Relaxed structures from a DFT study of these cases:
- the reaction La* + F* + C2H6(g) → La(C2H5)* + HF(g) at a top La atom (originally bonded to 9 F) on LaF3(0001)
- the reaction La(C2H5)* + 2 F* → La vacancy + LaF2(C2H5)(g) at a top La atom (originally bonded to 9 F) on LaF3(0001)
- the reaction La* + 3 F* → La vacancy + LaF3(g) at a top La atom (originally bonded to 9 F) on LaF3(0001)
- the reaction La* + 3 F* + C2H6(g) → La vacancy + LaF2(C2H5)(g) + HF(g) at a top La atom (originally bonded to 9 F) on LaF3(0001)
- the etch reaction LaF3(s) + C2H6(g) → LaF2(C2H5)(g) + HF(g) of bulk LaF3 (P-3c1)
- the reaction La* + F* + Zn(C2H5)2(g) → La(C2H5)* + ZnF(C2H5)(g) at a top La atom (originally bonded to 9 F) on LaF3(0001)
- the reaction La* + 3 F* + Zn(C2H5)2(g) → La vacancy + LaF2(C2H5)(g) + ZnF(C2H5)(g) at a top La atom (originally bonded to 9 F) on LaF3(0001)
- a top La atom (originally bonded to 9 F) carrying 1 C2H5 (the surface has 1 F fewer) on LaF3(0001)

They can include metastable forms and reference structures, such as a clean host or a free molecule. Learned potentials proposed many of the starting structures, and made any amorphous part.

A slab (2 C, 80 F, 5 H and 27 La atoms), relaxed in r2SCAN+rVV10 with the first 24 atoms held:
114
Lattice="12.3864 0 0 6.1932 10.727 0 0 0 30" pbc="T T F"
F 9.851 0.834 6.003
F 6.738 0.966 6.004
F 1.99 1.778 6.003
F 3.66 4.408 6.004
F 12.938 4.535 6
F 8.18 5.353 6.004
F 9.845 7.982 6
F 6.738 8.114 6.003
F 14.376 8.937 6
F 10.323 3.577 6.57
F 16.513 7.152 6.57
F 10.322 10.725 6.57
F 0 0 7.025
F 6.193 3.575 7.03
F 12.386 7.151 7.018
La 8.314 2.275 7.205
La 4.007 2.389 7.205
La 12.455 2.486 7.204
La 14.505 5.848 7.205
La 10.198 5.968 7.205
La 6.259 6.062 7.205
La 8.312 9.424 7.204
La 16.392 9.543 7.204
La 12.455 9.638 7.205
F 8.257 0 8.008
F 2.064 3.576 8.009
F 8.258 7.151 8.01
F 2.27 0.898 8.41
F 5.835 1.156 8.424
F 10.473 1.517 8.412
F 8.47 4.473 8.417
F 12.027 4.733 8.412
F 4.277 5.099 8.416
F 14.657 8.051 8.411
F 5.836 8.312 8.409
F 10.474 8.666 8.409
F 8.122 2.125 9.607
F 12.67 2.389 9.607
F 3.974 2.633 9.603
F 14.302 5.717 9.609
F 6.485 5.968 9.602
F 10.184 6.206 9.61
F 8.12 9.285 9.609
F 12.671 9.53 9.614
F 16.367 9.78 9.607
F 4.133 0.004 10.373
F 10.315 3.572 10.393
F 4.131 7.148 10.379
La 2.109 1.216 10.837
La 10.283 1.212 10.835
F 6.192 3.576 10.841
La 12.379 4.72 10.84
La 4.088 4.789 10.841
La 8.296 4.791 10.84
La 6.192 8.294 10.828
La 10.286 8.373 10.836
La 14.494 8.359 10.838
La 6.193 1.149 10.851
F 12.387 7.154 10.892
F 6.196 10.723 10.86
F 14.449 3.58 11.285
F 8.263 7.153 11.282
F 14.445 10.722 11.296
F 4.26 2.117 12.058
F 12.099 2.404 12.066
F 8.387 2.608 12.066
F 10.442 5.692 12.07
F 5.917 5.975 12.056
F 14.627 6.193 12.068
F 16.637 9.27 12.062
F 12.082 9.587 12.077
F 8.444 9.781 12.072
F 10.111 0.895 13.248
F 1.913 1.522 13.249
F 6.558 8.309 13.24
F 6.491 1.181 13.338
F 3.963 4.484 13.271
F 12.74 4.757 13.265
F 8.105 5.064 13.267
F 10.147 8.047 13.261
F 14.273 8.644 13.263
F 10.337 3.569 13.663
F 4.133 7.159 13.662
F 10.322 10.724 13.728
La 4.089 2.266 14.488
La 8.397 2.403 14.462
La 12.339 2.478 14.471
La 10.284 5.842 14.471
La 14.582 5.973 14.472
La 6.122 6.057 14.457
La 16.458 9.427 14.462
La 8.361 9.523 14.47
La 12.3 9.632 14.479
F 18.565 10.719 14.608
F 6.213 3.582 14.665
F 12.393 7.152 14.69
F 14.456 3.587 15.103
F 8.258 7.129 15.086
F 14.445 10.716 15.07
F 2.443 0.81 15.657
F 10.406 1.757 15.663
F 8.764 4.4 15.684
F 11.845 4.524 15.678
F 4.21 5.389 15.685
F 14.941 7.987 15.679
F 5.677 8.131 15.652
F 10.376 8.893 15.682
C 5.645 1.046 16.361
H 6.723 1.222 16.51
H 5.462 0.063 16.831
H 5.038 3.106 16.888
C 4.898 2.069 17.233
H 3.82 1.867 17.262
H 5.225 2.084 18.277

A slab (2 C, 80 F, 5 H and 27 La atoms), relaxed in r2SCAN+rVV10 with the first 24 atoms held:
114
Lattice="12.3864 0 0 6.1932 10.727 0 0 0 30" pbc="T T F"
F 9.851 0.834 6.003
F 6.738 0.966 6.004
F 1.99 1.778 6.003
F 3.66 4.408 6.004
F 12.938 4.535 6
F 8.18 5.353 6.004
F 9.845 7.982 6
F 6.738 8.114 6.003
F 14.376 8.937 6
F 10.323 3.577 6.57
F 16.513 7.152 6.57
F 10.322 10.725 6.57
F 0 0 7.025
F 6.193 3.575 7.03
F 12.386 7.151 7.018
La 8.314 2.275 7.205
La 4.007 2.389 7.205
La 12.455 2.486 7.204
La 14.505 5.848 7.205
La 10.198 5.968 7.205
La 6.259 6.062 7.205
La 8.312 9.424 7.204
La 16.392 9.543 7.204
La 12.455 9.638 7.205
F 8.256 0.003 8.009
F 2.068 3.575 8.009
F 8.255 7.148 8.009
F 2.272 0.899 8.423
F 5.833 1.157 8.414
F 10.472 1.522 8.416
F 8.473 4.472 8.416
F 12.032 4.738 8.409
F 4.276 5.098 8.414
F 14.652 8.051 8.406
F 5.832 8.307 8.415
F 10.474 8.664 8.407
F 8.111 2.141 9.609
F 12.679 2.4 9.606
F 3.991 2.634 9.615
F 14.312 5.712 9.608
F 6.478 5.95 9.609
F 10.178 6.202 9.609
F 8.122 9.273 9.602
F 12.669 9.539 9.61
F 16.357 9.782 9.601
F 4.122 0.002 10.374
F 10.329 3.57 10.394
F 4.131 7.156 10.38
La 6.183 1.146 10.838
La 2.101 1.215 10.85
La 10.281 1.211 10.84
La 12.387 4.724 10.835
La 4.093 4.798 10.839
La 8.303 4.784 10.841
La 6.197 8.297 10.84
La 10.278 8.37 10.836
La 14.493 8.366 10.827
F 6.193 10.725 10.827
F 6.19 3.575 10.897
F 12.387 7.155 10.865
F 8.251 0.003 11.281
F 2.071 3.574 11.295
F 8.255 7.146 11.284
F 4.235 2.093 12.079
F 12.128 2.377 12.065
F 8.429 2.621 12.069
F 10.447 5.698 12.069
F 5.902 5.997 12.068
F 14.621 6.2 12.064
F 16.644 9.293 12.055
F 12.078 9.576 12.075
F 8.416 9.783 12.057
F 12.759 4.723 13.243
F 10.1 8.045 13.242
F 14.302 8.689 13.237
F 10.137 0.914 13.269
F 6.535 1.192 13.268
F 1.926 1.455 13.338
F 3.961 4.464 13.267
F 8.085 5.073 13.269
F 6.52 8.339 13.27
F 10.324 3.595 13.665
F 16.502 7.153 13.664
F 10.323 10.723 13.732
La 4.089 2.256 14.481
La 8.381 2.414 14.472
La 12.302 2.495 14.462
La 10.261 5.878 14.473
La 14.569 5.96 14.464
La 6.11 6.065 14.471
La 16.461 9.426 14.457
La 8.375 9.556 14.485
La 12.347 9.631 14.472
F 12.401 7.143 14.585
F 12.369 0.013 14.66
F 6.189 3.58 14.702
F 8.275 0.017 15.091
F 2.08 3.571 15.074
F 8.239 7.149 15.103
F 14.878 8.005 15.648
F 5.681 0.955 15.689
F 10.391 1.819 15.685
F 8.748 4.423 15.683
F 11.866 4.57 15.657
F 4.187 5.374 15.683
F 5.609 8.104 15.684
F 10.465 8.841 15.651
C 2.457 0.787 16.361
H 1.755 1.624 16.51
H 3.393 1.131 16.834
H 7.179 9.951 16.892
C 8.149 10.349 17.232
H 8.865 9.518 17.251
H 7.98 10.618 18.279

A slab (2 C, 80 F, 5 H and 27 La atoms), relaxed in r2SCAN+rVV10 with the first 24 atoms held:
114
Lattice="12.3864 0 0 6.1932 10.727 0 0 0 30" pbc="T T F"
F 9.851 0.834 6.003
F 6.738 0.966 6.004
F 1.99 1.778 6.003
F 3.66 4.408 6.004
F 12.938 4.535 6
F 8.18 5.353 6.004
F 9.845 7.982 6
F 6.738 8.114 6.003
F 14.376 8.937 6
F 10.323 3.577 6.57
F 16.513 7.152 6.57
F 10.322 10.725 6.57
F 0 0 7.025
F 6.193 3.575 7.03
F 12.386 7.151 7.018
La 8.314 2.275 7.205
La 4.007 2.389 7.205
La 12.455 2.486 7.204
La 14.505 5.848 7.205
La 10.198 5.968 7.205
La 6.259 6.062 7.205
La 8.312 9.424 7.204
La 16.392 9.543 7.204
La 12.455 9.638 7.205
F 8.257 0.003 7.999
F 2.063 3.576 8
F 8.258 7.148 8.001
F 2.253 0.891 8.419
F 5.84 1.177 8.428
F 10.484 1.514 8.41
F 8.46 4.464 8.411
F 12.027 4.748 8.407
F 4.292 5.084 8.407
F 14.634 8.046 8.402
F 5.84 8.332 8.404
F 10.49 8.651 8.416
F 8.172 2.116 9.624
F 12.659 2.445 9.617
F 3.935 2.596 9.608
F 14.353 5.689 9.611
F 6.48 6.017 9.61
F 10.142 6.165 9.621
F 8.175 9.261 9.607
F 12.664 9.592 9.615
F 16.316 9.754 9.608
F 4.131 7.153 10.393
F 4.129 0.001 10.465
F 10.318 3.568 10.482
F 6.186 3.584 10.632
F 6.192 10.717 10.617
F 12.394 7.154 10.65
La 2.083 1.22 10.843
La 10.287 1.19 10.828
La 12.397 4.732 10.825
La 4.085 4.779 10.824
La 8.279 4.793 10.826
La 6.207 8.302 10.814
La 10.291 8.348 10.84
La 14.484 8.37 10.82
La 6.205 1.166 10.851
F 2.071 3.563 11.248
F 8.268 7.163 11.244
F 8.237 0 11.264
F 4.348 2.152 12.083
F 12.086 2.271 12.103
F 8.287 2.697 12.117
F 10.563 5.73 12.11
F 5.847 5.925 12.089
F 14.605 6.274 12.087
F 16.719 9.265 12.078
F 12.075 9.49 12.097
F 8.355 9.829 12.083
F 9.805 0.935 13.19
F 12.887 4.449 13.183
F 3.757 4.556 13.243
F 8.272 5.351 13.18
F 6.565 8.121 13.233
F 14.463 8.771 13.239
F 2.133 1.525 13.318
F 9.991 8.216 13.316
F 6.426 0.987 13.394
F 12.311 0.037 13.667
F 6.28 3.628 13.733
F 12.395 7.046 13.672
F 10.319 3.558 14.218
F 16.513 7.169 14.422
La 8.194 2.336 14.513
La 12.468 2.363 14.5
La 4.281 2.486 14.488
La 14.382 5.878 14.464
La 6.291 5.95 14.464
La 10.293 6.016 14.504
La 12.414 9.331 14.467
La 8.098 9.6 14.464
La 16.506 9.645 14.455
F 10.334 10.702 14.685
F 2.146 3.539 15.219
F 8.25 7.254 15.211
F 14.39 10.658 15.194
F 10.662 1.171 15.575
F 8.148 4.525 15.568
F 4.692 4.714 15.644
F 12.225 5.032 15.564
F 14.037 7.89 15.65
F 6.024 8.899 15.637
F 1.459 0.792 15.742
F 10.964 7.995 15.743
C 6.109 1.952 16.4
H 6.642 1.011 16.605
H 6.753 2.754 16.8
H 4.114 1.178 16.94
H 4.311 2.921 17.207
C 4.831 1.954 17.251
H 5.001 1.77 18.316

A slab (2 C, 80 F, 5 H and 27 La atoms), relaxed in r2SCAN+rVV10 with the first 24 atoms held:
114
Lattice="12.3864 0 0 6.1932 10.727 0 0 0 30" pbc="T T F"
F 9.851 0.834 6.003
F 6.738 0.966 6.004
F 1.99 1.778 6.003
F 3.66 4.408 6.004
F 12.938 4.535 6
F 8.18 5.353 6.004
F 9.845 7.982 6
F 6.738 8.114 6.003
F 14.376 8.937 6
F 10.323 3.577 6.57
F 16.513 7.152 6.57
F 10.322 10.725 6.57
F 0 0 7.025
F 6.193 3.575 7.03
F 12.386 7.151 7.018
La 8.314 2.275 7.205
La 4.007 2.389 7.205
La 12.455 2.486 7.204
La 14.505 5.848 7.205
La 10.198 5.968 7.205
La 6.259 6.062 7.205
La 8.312 9.424 7.204
La 16.392 9.543 7.204
La 12.455 9.638 7.205
F 8.258 0.001 8.019
F 2.064 3.575 8.019
F 8.256 7.152 8.02
F 2.281 0.905 8.407
F 5.839 1.146 8.418
F 10.46 1.525 8.412
F 8.478 4.48 8.413
F 12.029 4.721 8.411
F 4.266 5.102 8.41
F 14.667 8.058 8.407
F 5.838 8.299 8.408
F 10.461 8.671 8.408
F 8.096 2.154 9.609
F 12.661 2.35 9.606
F 4.011 2.639 9.604
F 14.282 5.737 9.603
F 6.472 5.931 9.604
F 10.21 6.214 9.606
F 8.092 9.315 9.611
F 12.666 9.501 9.607
F 16.405 9.792 9.606
F 4.134 0.001 10.348
F 10.317 3.573 10.37
F 4.129 7.15 10.352
La 6.187 1.149 10.849
La 2.111 1.203 10.836
La 10.288 1.223 10.842
La 12.374 4.723 10.84
La 4.092 4.798 10.835
La 8.299 4.78 10.842
La 6.181 8.297 10.833
La 10.292 8.377 10.837
La 14.494 8.351 10.835
F 6.188 3.576 10.948
F 12.386 7.153 10.961
F 6.195 10.724 10.971
F 2.063 3.573 11.27
F 8.258 7.156 11.273
F 14.45 10.722 11.288
F 4.209 2.083 12.058
F 12.102 2.466 12.063
F 8.435 2.58 12.07
F 10.401 5.675 12.06
F 5.911 6.032 12.056
F 14.658 6.162 12.052
F 16.587 9.244 12.056
F 12.093 9.628 12.06
F 8.498 9.753 12.073
F 3.998 4.471 13.249
F 10.229 0.894 13.259
F 6.463 1.235 13.322
F 1.866 1.432 13.259
F 12.69 4.828 13.269
F 8.069 5.033 13.254
F 10.235 8.051 13.264
F 6.506 8.405 13.255
F 14.239 8.549 13.256
F 4.149 0.012 13.734
F 10.314 3.568 13.676
F 4.14 7.147 13.661
La 4.107 2.276 14.465
La 8.369 2.407 14.49
La 12.302 2.464 14.469
La 10.296 5.84 14.467
La 14.576 5.991 14.461
La 6.122 6.052 14.459
La 16.5 9.413 14.457
La 8.375 9.569 14.476
La 12.306 9.608 14.468
F 6.183 3.594 14.696
F 12.393 7.142 14.802
F 6.195 10.724 14.773
F 14.449 3.579 15.013
F 8.263 7.158 15.008
F 14.459 10.691 14.962
F 2.535 0.863 15.678
F 10.362 1.771 15.682
F 8.735 4.45 15.672
F 11.83 4.483 15.685
F 4.186 5.357 15.667
F 14.974 8.002 15.676
F 5.67 8.081 15.675
F 10.352 8.927 15.684
C 5.689 0.959 16.41
H 4.744 1.344 16.841
H 11.85 10.668 16.845
H 7.808 1.241 16.948
H 6.881 2.763 16.867
C 6.828 1.699 17.135
H 6.731 1.693 18.226

A molecule (2 C, 2 F, 5 H and 1 La atoms), relaxed in r2SCAN+rVV10:
10
pbc="F F F"
La 0.315 1.667 -0.393
F 1.231 2.792 1.138
F 0.737 2.186 -2.393
C 0.563 -0.759 -0.037
C -0.885 -0.869 0.393
H 1.248 -1.12 0.73
H 0.758 -1.297 -0.969
H -1.002 -0.942 1.475
H -1.449 -1.689 -0.058
H -1.515 0.031 0.114
